Relaxed structures from a DFT study of Fe on Hf's site in HfO2 (P21/c)

They can include metastable forms and reference structures, such as a clean host or a free molecule. Learned potentials proposed many of the starting structures, and made any amorphous part.

A periodic cell (FeHf47O96, charge +1, net moment 5 μB), relaxed in HSE06:
144
Lattice="-4.2489 10.3633 -5.2169 4.2489 10.3633 5.2169 11.0918 -5.1816 -5.2374" pbc="T T T"
Hf 7.738 5.424 -8.898
O 6.169 6.524 -7.945
O 6.637 3.849 -7.705
O 6.638 9.036 -7.724
O 8.502 0.921 -7.104
O 8.494 11.257 -7.057
O 3.356 6.058 -7.038
O 8.493 6.067 -7.032
Hf 5.079 10.152 -6.751
Hf 5.082 4.97 -6.739
Hf 7.311 2.384 -6.323
Hf 2.195 7.555 -6.316
Hf 7.314 7.576 -6.311
O 9.009 -1.696 -6.04
O 3.901 3.46 -6.02
O 9.019 3.48 -6.023
O -1.303 8.616 -6.017
O 3.888 8.66 -6.017
O 9.021 8.666 -6.032
O 5.744 1.26 -5.359
O 10.844 1.257 -5.356
O 10.869 6.451 -5.352
O 10.845 -3.911 -5.342
O 0.61 6.437 -5.339
O 5.736 6.446 -5.343
O 0.631 11.62 -5.346
O 5.736 11.626 -5.34
O 6.214 3.927 -5.111
O 1.037 9.107 -5.13
O 6.207 9.108 -5.106
O 8.057 1.706 -4.449
O 2.918 6.907 -4.425
O 8.056 6.896 -4.433
O -2.173 12.064 -4.429
O 2.935 12.081 -4.43
O 8.071 12.051 -4.445
Hf 4.655 2.801 -4.151
Hf 9.761 7.995 -4.166
Hf 9.765 -2.373 -4.15
Hf 9.77 2.809 -4.147
Hf -0.424 8.002 -4.102
Hf 4.645 7.989 -4.136
Hf -0.477 13.162 -4.138
Hf 4.641 13.177 -4.136
Hf 9.754 13.186 -4.141
Hf 6.881 0.21 -3.72
Hf 11.978 0.207 -3.711
Hf 1.758 5.396 -3.701
Hf 6.875 5.401 -3.71
Hf 12.016 5.392 -3.7
Hf 1.761 10.591 -3.698
Hf 6.869 10.578 -3.704
Hf 11.972 10.576 -3.738
Hf 6.879 15.765 -3.717
O 8.581 -0.879 -3.419
O 3.464 4.298 -3.43
O 8.585 4.299 -3.41
O -1.639 9.476 -3.401
O 3.46 9.487 -3.403
O 8.574 9.468 -3.405
O 3.462 14.67 -3.367
O 8.58 14.671 -3.408
O 5.308 6.511 -2.751
O 10.42 11.684 -2.783
O 5.288 1.309 -2.734
O 10.416 1.333 -2.735
O 0.186 6.524 -2.734
O 10.436 6.516 -2.743
O 0.191 11.691 -2.728
O 5.309 11.698 -2.728
O 5.285 16.865 -2.725
O 5.784 -1.344 -2.509
O 0.651 3.836 -2.506
O 5.778 3.831 -2.518
O 10.909 3.849 -2.51
O 0.683 9.033 -2.498
O 5.771 9.03 -2.48
O 10.916 9.041 -2.533
O 0.698 14.194 -2.51
O 5.798 14.204 -2.496
O 2.497 0.852 -1.799
O 7.615 0.883 -1.834
O 2.492 6.046 -1.824
O 7.618 6.063 -1.816
O 12.75 6.054 -1.826
O 7.628 11.234 -1.825
O 2.51 11.262 -1.818
O 2.473 16.521 -1.8
Hf 4.225 -0.188 -1.556
Hf 4.21 4.956 -1.554
Hf -0.865 15.375 -1.57
Hf -0.902 4.974 -1.527
Hf 9.336 4.969 -1.539
Hf 4.204 10.136 -1.507
Hf 9.337 10.138 -1.543
Hf -0.889 10.154 -1.512
Hf 4.293 15.292 -1.522
Hf 1.313 2.371 -1.084
Hf 6.445 2.375 -1.101
Hf 11.55 2.371 -1.099
Hf 1.336 7.557 -1.076
Hf 6.441 7.56 -1.098
Hf 11.56 7.553 -1.113
Hf 1.321 12.744 -1.094
Hf 6.449 12.712 -1.095
O 3.031 3.458 -0.812
O 8.142 3.484 -0.793
O 13.245 3.487 -0.784
O 3.047 8.635 -0.787
O 8.149 8.653 -0.79
O 3.005 13.911 -0.782
Fe 1.361 18.137 -0.8
O 4.896 6.436 -0.181
O -0.12 16.934 -0.221
O 9.988 6.443 -0.128
O 4.865 11.624 -0.118
O 0.236 3.923 0.109
O 5.336 3.917 0.083
O 10.46 3.926 0.108
O 0.25 9.112 0.119
O 10.469 9.105 0.09
O 0.223 14.34 0.093
O 5.358 14.278 0.099
O 5.345 9.093 0.17
O 0.225 19.521 0.184
O 2.049 17.324 0.73
O 2.057 6.89 0.79
O 7.181 6.886 0.833
O 12.3 6.898 0.777
O 7.184 12.048 0.793
O 2.081 12.09 0.796
Hf 3.797 7.922 1.125
Hf 8.903 7.983 1.074
Hf 3.786 13.167 1.088
Hf 5.961 5.373 1.445
Hf 6.019 10.568 1.528
O 2.572 4.256 1.821
O 2.668 9.481 1.831
O 7.722 9.476 1.822
O 2.609 14.703 1.787
O 4.353 6.327 2.309
O 4.454 11.659 2.496
O 4.928 8.833 2.899
Hf 3.368 10.116 3.727

A periodic cell (FeHf47O96, charge +2, net moment 6 μB), relaxed in HSE06:
144
Lattice="-4.2489 10.3633 -5.2169 4.2489 10.3633 5.2169 11.0918 -5.1816 -5.2374" pbc="T T T"
Hf 7.739 5.423 -8.895
O 6.164 6.521 -7.939
O 6.639 3.848 -7.709
O 6.658 9.032 -7.73
O 8.499 0.903 -7.092
O 3.349 6.047 -7.035
O 8.484 6.056 -7.022
O 8.479 11.234 -7.04
Hf 5.084 10.144 -6.755
Hf 5.081 4.966 -6.739
Hf 7.315 2.382 -6.328
Hf 2.197 7.554 -6.317
Hf 7.287 7.556 -6.306
O 9.02 -1.707 -6.038
O 3.908 3.458 -6.02
O 9.028 3.47 -6.033
O -1.308 8.599 -6.018
O 3.895 8.649 -6.023
O 9.011 8.634 -6.035
O 5.747 1.258 -5.363
O 10.85 1.257 -5.354
O 10.852 -3.916 -5.344
O 0.599 6.437 -5.341
O 5.724 6.437 -5.333
O 10.865 6.448 -5.346
O 0.626 11.62 -5.343
O 5.738 11.621 -5.343
O 6.221 3.926 -5.113
O 1.038 9.107 -5.134
O 6.209 9.101 -5.11
O 8.055 1.711 -4.446
O 2.909 6.912 -4.419
O 8.043 6.893 -4.423
O 8.075 12.047 -4.447
O -2.182 12.101 -4.4
O 2.935 12.083 -4.434
Hf 4.671 2.805 -4.15
Hf 4.656 13.157 -4.151
Hf 9.771 -2.376 -4.149
Hf 9.766 2.812 -4.148
Hf -0.423 8.003 -4.103
Hf 4.642 7.986 -4.134
Hf 9.755 7.97 -4.143
Hf -0.463 13.158 -4.143
Hf 9.75 13.188 -4.142
Hf 6.887 0.207 -3.722
Hf 11.972 0.219 -3.715
Hf 1.76 5.393 -3.701
Hf 6.871 5.394 -3.701
Hf 12.001 5.398 -3.703
Hf 1.761 10.593 -3.701
Hf 6.878 10.569 -3.709
Hf 11.979 10.556 -3.724
Hf 6.878 15.764 -3.716
O 8.592 -0.879 -3.423
O 3.468 4.3 -3.431
O 8.588 4.305 -3.412
O -1.631 9.492 -3.412
O 3.465 9.498 -3.416
O 8.584 9.467 -3.412
O 3.477 14.671 -3.386
O 8.577 14.662 -3.409
O 10.426 11.68 -2.797
O 5.289 1.303 -2.733
O 10.42 1.335 -2.74
O 0.185 6.522 -2.732
O 5.302 6.511 -2.734
O 10.435 6.512 -2.734
O 0.195 11.709 -2.723
O 5.316 11.693 -2.737
O 5.278 16.861 -2.723
O 5.785 -1.349 -2.511
O 0.654 3.82 -2.508
O 5.78 3.828 -2.517
O 10.913 3.85 -2.513
O 0.681 9.037 -2.504
O 5.775 9.025 -2.485
O 10.916 9.033 -2.521
O 0.702 14.233 -2.493
O 5.79 14.202 -2.498
O 2.487 0.831 -1.792
O 7.618 0.87 -1.833
O 2.489 6.043 -1.817
O 12.75 6.043 -1.818
O 7.611 6.055 -1.8
O 7.627 11.23 -1.825
O 2.515 11.273 -1.825
O 2.402 16.496 -1.82
Hf 4.227 -0.198 -1.554
Hf 4.206 4.955 -1.556
Hf -0.899 4.966 -1.525
Hf 9.337 4.965 -1.535
Hf 9.338 10.136 -1.541
Hf -0.893 10.156 -1.512
Hf 4.217 10.162 -1.533
Hf -0.919 15.316 -1.499
Hf 4.297 15.298 -1.516
Hf 1.318 2.369 -1.081
Hf 6.451 2.363 -1.11
Hf 11.549 2.371 -1.101
Hf 1.319 7.557 -1.091
Hf 6.438 7.558 -1.094
Hf 11.566 7.551 -1.102
Hf 1.325 12.747 -1.089
Hf 6.458 12.722 -1.107
O 3.043 3.446 -0.813
O 8.148 3.473 -0.801
O 13.248 3.48 -0.792
O 8.145 8.647 -0.79
O 3.039 8.656 -0.814
O 3.004 13.92 -0.784
Fe 1.362 18.122 -0.764
O -0.105 16.91 -0.266
O 4.882 6.423 -0.145
O 9.989 6.439 -0.122
O 4.874 11.641 -0.13
O 0.249 3.927 0.112
O 5.355 3.904 0.08
O 10.464 3.92 0.106
O 0.253 9.113 0.116
O 10.469 9.102 0.092
O 0.206 14.318 0.115
O 5.36 14.284 0.094
O 5.343 9.117 0.156
O 0.226 19.52 0.18
O 2.06 6.909 0.786
O 7.179 6.882 0.843
O 12.302 6.897 0.786
O 2.08 12.094 0.795
O 7.193 12.059 0.79
O 2.043 17.323 0.754
Hf 3.758 8.005 1.05
Hf 8.911 7.982 1.076
Hf 3.791 13.161 1.084
Hf 6.024 5.326 1.422
Hf 6.05 10.596 1.505
O 2.65 4.345 1.803
O 2.674 9.517 1.815
O 7.72 9.472 1.821
O 2.615 14.695 1.791
O 4.271 6.347 2.293
O 4.465 11.631 2.489
O 4.885 8.677 2.905
Hf 3.362 10.114 3.726

A periodic cell (FeHf47O96, charge -2, net moment 4 μB), relaxed in HSE06:
144
Lattice="-4.2489 10.3633 -5.2169 4.2489 10.3633 5.2169 11.0918 -5.1816 -5.2374" pbc="T T T"
Fe 7.778 5.373 -8.888
O 6.075 6.558 -7.883
O 6.593 3.781 -7.699
O 6.679 9.043 -7.734
O 8.483 0.873 -7.049
O 3.342 6.033 -7.024
O 8.471 6.048 -6.973
O 8.483 11.245 -7.041
Hf 5.121 4.981 -6.783
Hf 5.093 10.135 -6.763
Hf 7.296 2.374 -6.331
Hf 2.192 7.546 -6.307
Hf 7.301 7.526 -6.345
O 8.999 -1.697 -6.03
O 9.018 3.444 -6.026
O 3.911 3.465 -6.028
O -1.189 8.628 -6.04
O 3.911 8.635 -6.03
O 9.025 8.647 -6.042
O 10.767 -3.853 -5.431
O 5.738 1.256 -5.349
O 10.85 1.262 -5.35
O 0.642 6.416 -5.341
O 5.735 6.433 -5.311
O 10.859 6.445 -5.347
O 0.629 11.613 -5.341
O 5.738 11.624 -5.347
O 10.848 11.61 -5.35
O 6.226 3.927 -5.105
O 1.113 9.105 -5.114
O 6.214 9.116 -5.12
O 8.047 1.714 -4.418
O 2.933 6.909 -4.41
O 8.033 6.921 -4.405
O -2.184 12.119 -4.441
O 2.935 12.082 -4.424
O 8.056 12.089 -4.43
Hf 9.764 2.807 -4.152
Hf 9.762 7.981 -4.157
Hf 9.808 -2.43 -4.14
Hf 4.658 2.814 -4.15
Hf -0.47 8.006 -4.123
Hf 4.66 7.989 -4.144
Hf -0.513 13.145 -4.149
Hf 4.649 13.168 -4.145
Hf 9.802 13.213 -4.148
Hf 6.89 0.205 -3.703
Hf 11.984 0.218 -3.716
Hf 1.755 5.396 -3.694
Hf 6.87 5.402 -3.705
Hf 11.985 5.396 -3.717
Hf 1.752 10.572 -3.695
Hf 6.884 10.588 -3.719
Hf 11.987 10.58 -3.72
Hf 6.872 15.764 -3.701
O 8.6 -0.885 -3.419
O 3.481 4.318 -3.421
O 8.589 4.315 -3.427
O -1.567 9.459 -3.39
O 3.489 9.503 -3.426
O 8.593 9.495 -3.43
O 3.471 14.673 -3.425
O 8.567 14.674 -3.428
O 10.418 11.666 -2.752
O 5.315 1.334 -2.735
O 10.418 1.335 -2.739
O 0.193 6.518 -2.72
O 5.305 6.521 -2.718
O 10.408 6.508 -2.742
O 0.204 11.702 -2.722
O 5.315 11.699 -2.74
O 5.292 16.881 -2.735
O 5.789 -1.342 -2.505
O 0.669 3.846 -2.496
O 5.786 3.848 -2.504
O 10.894 3.846 -2.512
O 0.735 9.029 -2.489
O 5.793 9.028 -2.508
O 10.897 9.016 -2.515
O 0.672 14.217 -2.487
O 5.774 14.209 -2.505
O 2.512 0.865 -1.828
O 7.617 0.861 -1.81
O 7.61 6.043 -1.806
O 2.503 6.056 -1.807
O 12.715 6.054 -1.832
O 2.518 11.245 -1.816
O 7.617 11.23 -1.818
O 2.495 16.411 -1.812
Hf -0.941 10.145 -1.559
Hf 4.219 -0.222 -1.53
Hf -0.895 4.955 -1.516
Hf 4.22 4.963 -1.524
Hf 9.335 4.966 -1.538
Hf 9.34 10.148 -1.545
Hf 4.227 10.151 -1.539
Hf -0.894 15.329 -1.52
Hf 4.208 15.332 -1.529
Hf 1.323 2.342 -1.052
Hf 6.435 2.373 -1.092
Hf 11.562 2.379 -1.093
Hf 1.324 7.566 -1.089
Hf 6.438 7.555 -1.092
Hf 11.564 7.557 -1.098
Hf 1.32 12.735 -1.09
Hf 6.454 12.748 -1.097
Hf 1.31 17.949 -1.075
O 3.049 3.469 -0.825
O 8.158 3.456 -0.821
O 13.239 3.495 -0.812
O 3.055 8.648 -0.808
O 8.158 8.637 -0.822
O 3.045 13.824 -0.804
O 4.869 6.438 -0.112
O 9.979 6.44 -0.13
O 4.884 11.619 -0.132
O 0.24 3.943 0.113
O 5.357 3.924 0.103
O 10.455 3.93 0.102
O 0.236 9.105 0.115
O 5.362 9.107 0.097
O 10.461 9.11 0.1
O 0.246 14.285 0.116
O 5.357 14.278 0.112
O 0.22 19.447 0.058
O 2.069 6.914 0.804
O 7.178 6.902 0.796
O 12.281 6.909 0.793
O 2.079 12.074 0.796
O 7.192 12.085 0.788
O 2.074 17.251 0.791
Hf 3.786 7.999 1.085
Hf 8.901 7.986 1.072
Hf 3.794 13.167 1.086
Hf 5.994 5.392 1.526
Hf 6.012 10.581 1.509
O 2.625 4.34 1.798
O 2.61 9.492 1.808
O 7.735 9.494 1.788
O 2.61 14.662 1.809
O 4.437 6.531 2.497
O 4.453 11.686 2.466
O 4.933 9.038 2.695
Hf 3.372 10.161 3.718

A periodic cell (FeHf47O96, charge +1, net moment 5 μB), relaxed in HSE06:
144
Lattice="-4.2489 10.3633 -5.2169 4.2489 10.3633 5.2169 11.0918 -5.1816 -5.2374" pbc="T T T"
Hf 7.737 5.421 -8.9
O 6.169 6.521 -7.946
O 6.637 3.846 -7.706
O 6.638 9.033 -7.725
O 8.502 0.918 -7.106
O 8.494 11.254 -7.059
O 3.356 6.055 -7.04
O 8.493 6.064 -7.033
Hf 5.078 10.149 -6.753
Hf 5.082 4.967 -6.741
Hf 7.311 2.381 -6.325
Hf 2.194 7.552 -6.318
Hf 7.314 7.573 -6.312
O 9.009 -1.699 -6.041
O 3.901 3.457 -6.022
O 9.019 3.476 -6.025
O -1.304 8.613 -6.019
O 3.887 8.657 -6.019
O 9.021 8.663 -6.034
O 5.744 1.257 -5.361
O 10.844 1.254 -5.358
O 10.869 6.448 -5.353
O 10.845 -3.913 -5.344
O 0.609 6.434 -5.341
O 5.736 6.443 -5.345
O 0.631 11.617 -5.347
O 5.736 11.623 -5.342
O 6.213 3.924 -5.113
O 1.037 9.104 -5.131
O 6.207 9.105 -5.108
O 8.057 1.703 -4.45
O 2.917 6.904 -4.427
O 8.055 6.893 -4.434
O 8.071 12.048 -4.446
O -2.173 12.061 -4.43
O 2.935 12.078 -4.432
Hf 9.765 -2.376 -4.151
Hf 4.654 2.798 -4.153
Hf 9.761 7.992 -4.168
Hf 9.77 2.806 -4.148
Hf -0.424 7.999 -4.104
Hf 4.645 7.986 -4.138
Hf -0.477 13.159 -4.14
Hf 4.641 13.174 -4.138
Hf 9.753 13.183 -4.143
Hf 6.881 0.207 -3.721
Hf 11.978 0.204 -3.712
Hf 1.758 5.393 -3.703
Hf 6.875 5.398 -3.712
Hf 12.016 5.389 -3.701
Hf 1.761 10.588 -3.7
Hf 6.869 10.575 -3.706
Hf 11.972 10.573 -3.74
Hf 6.879 15.762 -3.719
O 8.581 -0.882 -3.421
O 3.464 4.295 -3.432
O 8.584 4.296 -3.412
O -1.639 9.473 -3.402
O 3.459 9.484 -3.405
O 8.574 9.465 -3.407
O 3.462 14.667 -3.369
O 8.579 14.668 -3.409
O 5.308 6.508 -2.753
O 10.42 11.681 -2.784
O 5.288 1.306 -2.735
O 10.415 1.33 -2.737
O 0.186 6.521 -2.736
O 10.436 6.513 -2.745
O 0.191 11.688 -2.73
O 5.309 11.695 -2.73
O 5.284 16.862 -2.727
O 5.784 -1.347 -2.51
O 0.651 3.833 -2.508
O 5.778 3.828 -2.519
O 10.909 3.846 -2.512
O 0.683 9.03 -2.5
O 5.771 9.027 -2.482
O 10.915 9.038 -2.534
O 0.698 14.191 -2.512
O 5.798 14.2 -2.498
O 2.497 0.849 -1.801
O 7.614 0.88 -1.835
O 2.492 6.043 -1.825
O 7.618 6.06 -1.818
O 12.75 6.05 -1.828
O 7.628 11.231 -1.826
O 2.51 11.259 -1.819
O 2.473 16.518 -1.802
Hf 4.225 -0.191 -1.557
Hf 4.21 4.953 -1.556
Hf -0.865 15.373 -1.572
Hf -0.903 4.971 -1.529
Hf 9.336 4.966 -1.541
Hf 4.204 10.133 -1.508
Hf 9.337 10.135 -1.545
Hf -0.889 10.151 -1.514
Hf 4.292 15.289 -1.524
Hf 1.313 2.368 -1.085
Hf 6.445 2.372 -1.103
Hf 11.55 2.368 -1.1
Hf 1.336 7.554 -1.078
Hf 6.441 7.557 -1.1
Hf 11.56 7.55 -1.115
Hf 1.321 12.741 -1.096
Hf 6.449 12.709 -1.097
O 3.031 3.455 -0.813
O 8.142 3.481 -0.795
O 13.245 3.484 -0.785
O 3.047 8.632 -0.789
O 8.148 8.65 -0.791
O 3.005 13.907 -0.784
Fe 1.361 18.134 -0.801
O 4.895 6.433 -0.183
O -0.12 16.931 -0.223
O 9.988 6.44 -0.129
O 4.865 11.621 -0.12
O 0.236 3.92 0.107
O 5.336 3.914 0.081
O 10.46 3.923 0.106
O 0.249 9.109 0.117
O 10.469 9.102 0.088
O 0.223 14.337 0.092
O 5.358 14.275 0.097
O 5.345 9.09 0.168
O 0.225 19.518 0.183
O 2.049 17.321 0.729
O 2.057 6.887 0.789
O 7.181 6.883 0.831
O 12.3 6.895 0.776
O 7.184 12.045 0.791
O 2.081 12.087 0.794
Hf 3.797 7.919 1.123
Hf 8.903 7.98 1.072
Hf 3.786 13.164 1.086
Hf 5.961 5.37 1.444
Hf 6.019 10.565 1.526
O 2.572 4.253 1.819
O 2.668 9.478 1.829
O 7.722 9.473 1.82
O 2.609 14.7 1.785
O 4.354 6.325 2.308
O 4.454 11.656 2.495
O 4.929 8.83 2.898
Hf 3.368 10.113 3.725

A periodic cell (FeHf47O96, net moment 4 μB), relaxed in HSE06:
144
Lattice="-4.2489 10.3633 -5.2169 4.2489 10.3633 5.2169 11.0918 -5.1816 -5.2374" pbc="T T T"
Hf 7.739 5.412 -8.918
O 6.172 6.519 -7.953
O 6.644 3.847 -7.706
O 6.633 9.032 -7.724
O 8.502 0.915 -7.103
O 3.369 6.064 -7.039
O 8.489 6.062 -7.031
O 8.483 11.241 -7.049
Hf 5.084 4.966 -6.746
Hf 5.075 10.153 -6.749
Hf 7.312 2.38 -6.326
Hf 2.189 7.549 -6.32
Hf 7.316 7.573 -6.315
O 9.009 -1.698 -6.041
O 3.892 3.473 -6.015
O 9.019 3.474 -6.025
O -1.28 8.616 -6.007
O 3.888 8.66 -6.019
O 9.021 8.661 -6.029
O 5.741 1.263 -5.359
O 10.838 1.255 -5.358
O 10.848 -3.903 -5.35
O 5.739 6.444 -5.347
O 10.861 6.445 -5.347
O 0.608 6.457 -5.336
O 0.632 11.624 -5.344
O 5.735 11.626 -5.335
O 6.211 3.924 -5.112
O 1.05 9.115 -5.125
O 6.208 9.11 -5.109
O 8.081 12.051 -4.45
O 8.056 1.705 -4.449
O 2.923 6.901 -4.428
O 8.054 6.896 -4.434
O -2.168 12.064 -4.429
O 2.933 12.089 -4.418
Hf 9.763 7.993 -4.162
Hf 9.781 13.192 -4.159
Hf 9.762 -2.377 -4.15
Hf 4.643 2.805 -4.148
Hf 9.77 2.806 -4.147
Hf -0.423 8.007 -4.104
Hf 4.647 7.99 -4.141
Hf -0.464 13.174 -4.132
Hf 4.644 13.19 -4.123
Hf 6.875 0.212 -3.714
Hf 11.979 0.207 -3.708
Hf 1.756 5.392 -3.705
Hf 6.874 5.399 -3.713
Hf 12.02 5.388 -3.691
Hf 1.762 10.591 -3.697
Hf 6.871 10.589 -3.703
Hf 11.978 10.574 -3.748
Hf 6.868 15.757 -3.702
O 8.579 -0.876 -3.418
O 3.467 4.302 -3.419
O 8.585 4.296 -3.415
O -1.634 9.482 -3.397
O 3.463 9.486 -3.409
O 8.575 9.476 -3.411
O 3.451 14.679 -3.388
O 8.58 14.662 -3.408
O 5.309 6.512 -2.751
O 10.426 11.687 -2.787
O 5.286 1.317 -2.731
O 10.412 1.332 -2.734
O 0.189 6.519 -2.732
O 10.438 6.514 -2.74
O 0.19 11.681 -2.729
O 5.304 11.705 -2.727
O 5.3 16.883 -2.731
O 5.787 -1.334 -2.503
O 0.654 3.833 -2.498
O 5.78 3.838 -2.51
O 10.905 3.844 -2.507
O 0.683 9.029 -2.496
O 5.773 9.035 -2.491
O 10.913 9.039 -2.53
O 0.67 14.175 -2.503
O 5.766 14.227 -2.495
O 2.503 0.856 -1.802
O 7.611 0.888 -1.826
O 2.494 6.045 -1.816
O 12.754 6.043 -1.815
O 7.626 6.065 -1.834
O 2.5 11.238 -1.811
O 7.623 11.256 -1.827
O 2.429 16.47 -1.797
Hf 4.224 -0.193 -1.55
Hf -0.86 15.369 -1.564
Hf -0.899 4.97 -1.529
Hf 4.22 4.964 -1.532
Hf 9.336 4.966 -1.539
Hf 4.209 10.136 -1.51
Hf 9.332 10.148 -1.547
Hf -0.891 10.155 -1.513
Hf 4.153 15.365 -1.528
Hf 1.321 2.371 -1.082
Hf 6.441 2.388 -1.088
Hf 11.554 2.366 -1.095
Hf 11.564 7.545 -1.111
Hf 1.335 7.554 -1.077
Hf 6.447 7.556 -1.104
Hf 1.321 12.736 -1.091
Hf 6.422 12.748 -1.098
Fe 1.464 17.984 -0.899
O 3.036 3.464 -0.807
O 8.148 3.483 -0.793
O 13.25 3.476 -0.798
O 3.045 8.636 -0.794
O 8.153 8.665 -0.804
O 3.03 13.83 -0.793
O 4.892 6.455 -0.171
O -0.103 16.907 -0.214
O 9.989 6.439 -0.13
O 4.866 11.622 -0.118
O 0.234 3.924 0.111
O 5.34 3.936 0.105
O 10.463 3.924 0.11
O 0.247 9.11 0.122
O 5.347 9.102 0.149
O 10.469 9.108 0.092
O 0.226 14.323 0.101
O 5.34 14.295 0.111
O 0.218 19.525 0.173
O 2.045 6.898 0.795
O 7.195 6.896 0.774
O 12.296 6.898 0.782
O 2.072 12.085 0.81
O 7.175 12.06 0.794
O 2.065 17.319 0.753
Hf 3.798 7.931 1.117
Hf 8.901 7.984 1.068
Hf 3.79 13.16 1.083
Hf 5.984 5.433 1.525
Hf 6.017 10.562 1.525
O 2.563 4.255 1.821
O 2.666 9.481 1.829
O 7.729 9.482 1.816
O 2.615 14.701 1.78
O 4.308 6.348 2.32
O 4.459 11.654 2.496
O 4.951 8.839 2.856
Hf 3.397 10.097 3.727

A periodic cell (FeHf47O96, charge -1, net moment 5 μB), relaxed in HSE06:
144
Lattice="-4.2489 10.3633 -5.2169 4.2489 10.3633 5.2169 11.0918 -5.1816 -5.2374" pbc="T T T"
Hf 7.735 5.393 -8.939
O 6.173 6.513 -7.96
O 6.657 3.842 -7.725
O 6.644 9.026 -7.728
O 8.483 0.875 -7.05
O 3.372 6.054 -7.036
O 8.483 6.054 -7.037
O 8.472 11.231 -7.04
Hf 5.088 4.959 -6.761
Hf 5.084 10.149 -6.754
Hf 7.306 2.37 -6.321
Hf 2.189 7.554 -6.313
Hf 7.322 7.564 -6.32
O 9.019 -1.716 -6.037
O 3.901 3.464 -6.026
O 9.02 3.463 -6.033
O -1.205 8.644 -6.016
O 3.907 8.644 -6.03
O 9.03 8.656 -6.033
O 10.851 -3.914 -5.356
O 10.844 1.257 -5.353
O 5.745 6.439 -5.35
O 10.865 11.639 -5.357
O 5.737 1.256 -5.346
O 0.628 6.44 -5.337
O 10.855 6.439 -5.349
O 0.624 11.615 -5.336
O 5.731 11.622 -5.338
O 6.214 3.922 -5.117
O 1.11 9.104 -5.11
O 6.219 9.111 -5.117
O 8.048 1.714 -4.432
O 2.939 6.895 -4.427
O 8.053 6.901 -4.43
O -2.176 12.077 -4.422
O 2.93 12.084 -4.419
O 8.054 12.077 -4.434
Hf 9.767 -2.379 -4.152
Hf 9.772 7.996 -4.155
Hf 9.802 13.161 -4.178
Hf 4.642 2.8 -4.142
Hf 9.768 2.802 -4.149
Hf -0.477 7.99 -4.143
Hf 4.655 7.988 -4.147
Hf -0.466 13.176 -4.128
Hf 4.641 13.181 -4.13
Hf 6.869 0.214 -3.704
Hf 11.991 0.212 -3.71
Hf 1.755 5.397 -3.701
Hf 6.873 5.397 -3.714
Hf 12.002 5.392 -3.701
Hf 1.754 10.576 -3.699
Hf 6.875 10.588 -3.705
Hf 11.992 10.601 -3.745
Hf 6.878 15.751 -3.701
O 8.586 -0.873 -3.423
O 3.473 4.306 -3.417
O 8.586 4.303 -3.424
O -1.634 9.498 -3.403
O 3.475 9.489 -3.419
O 8.585 9.489 -3.422
O 3.46 14.68 -3.404
O 8.592 14.664 -3.423
O 5.307 1.336 -2.732
O 10.413 1.331 -2.737
O 0.195 6.513 -2.726
O 5.31 6.514 -2.744
O 10.424 6.509 -2.74
O 0.19 11.693 -2.724
O 5.304 11.702 -2.729
O 10.423 11.693 -2.742
O 5.306 16.881 -2.731
O 5.79 -1.336 -2.504
O 0.671 3.842 -2.497
O 5.785 3.848 -2.505
O 10.895 3.842 -2.508
O 0.674 9.03 -2.494
O 5.784 9.029 -2.507
O 10.899 9.023 -2.516
O 0.673 14.196 -2.498
O 5.772 14.218 -2.498
O 2.503 0.869 -1.81
O 7.615 0.875 -1.816
O 12.744 6.046 -1.823
O 2.504 6.053 -1.814
O 7.62 6.055 -1.829
O 2.502 11.233 -1.812
O 7.616 11.238 -1.818
O 2.462 16.45 -1.806
Hf 4.207 -0.231 -1.524
Hf -0.897 4.967 -1.529
Hf 4.221 4.964 -1.529
Hf 9.333 4.964 -1.537
Hf -0.894 10.148 -1.52
Hf 4.215 10.139 -1.524
Hf 9.339 10.145 -1.543
Hf -0.859 15.375 -1.525
Hf 4.175 15.354 -1.53
Hf 1.325 2.37 -1.088
Hf 6.432 2.376 -1.09
Hf 11.554 2.37 -1.095
Hf 11.563 7.545 -1.109
Hf 1.33 7.557 -1.084
Hf 6.444 7.557 -1.102
Hf 1.322 12.738 -1.089
Hf 6.43 12.74 -1.09
Fe 1.432 17.933 -1.03
O 3.041 3.464 -0.806
O 8.149 3.469 -0.805
O 13.256 3.466 -0.817
O 3.044 8.642 -0.803
O 8.161 8.646 -0.816
O 3.039 13.824 -0.802
O 4.884 6.446 -0.145
O 9.991 6.435 -0.129
O 4.868 11.613 -0.118
O 0.238 3.927 0.112
O 5.345 3.93 0.109
O 10.46 3.923 0.107
O 0.239 9.106 0.119
O 5.358 9.1 0.106
O 10.469 9.107 0.099
O 0.25 14.292 0.111
O 5.346 14.289 0.112
O 0.23 19.499 0.126
O 2.058 6.9 0.798
O 7.191 6.899 0.78
O 12.296 6.9 0.787
O 2.073 12.077 0.801
O 7.175 12.075 0.796
O 2.078 17.271 0.803
Hf 3.802 7.967 1.108
Hf 8.902 7.986 1.073
Hf 3.789 13.165 1.085
Hf 5.986 5.428 1.532
Hf 6 10.55 1.531
O 2.592 4.289 1.811
O 2.616 9.476 1.813
O 7.736 9.494 1.795
O 2.615 14.674 1.8
O 4.367 6.44 2.412
O 4.445 11.686 2.493
O 4.931 8.98 2.73
Hf 3.395 10.103 3.701
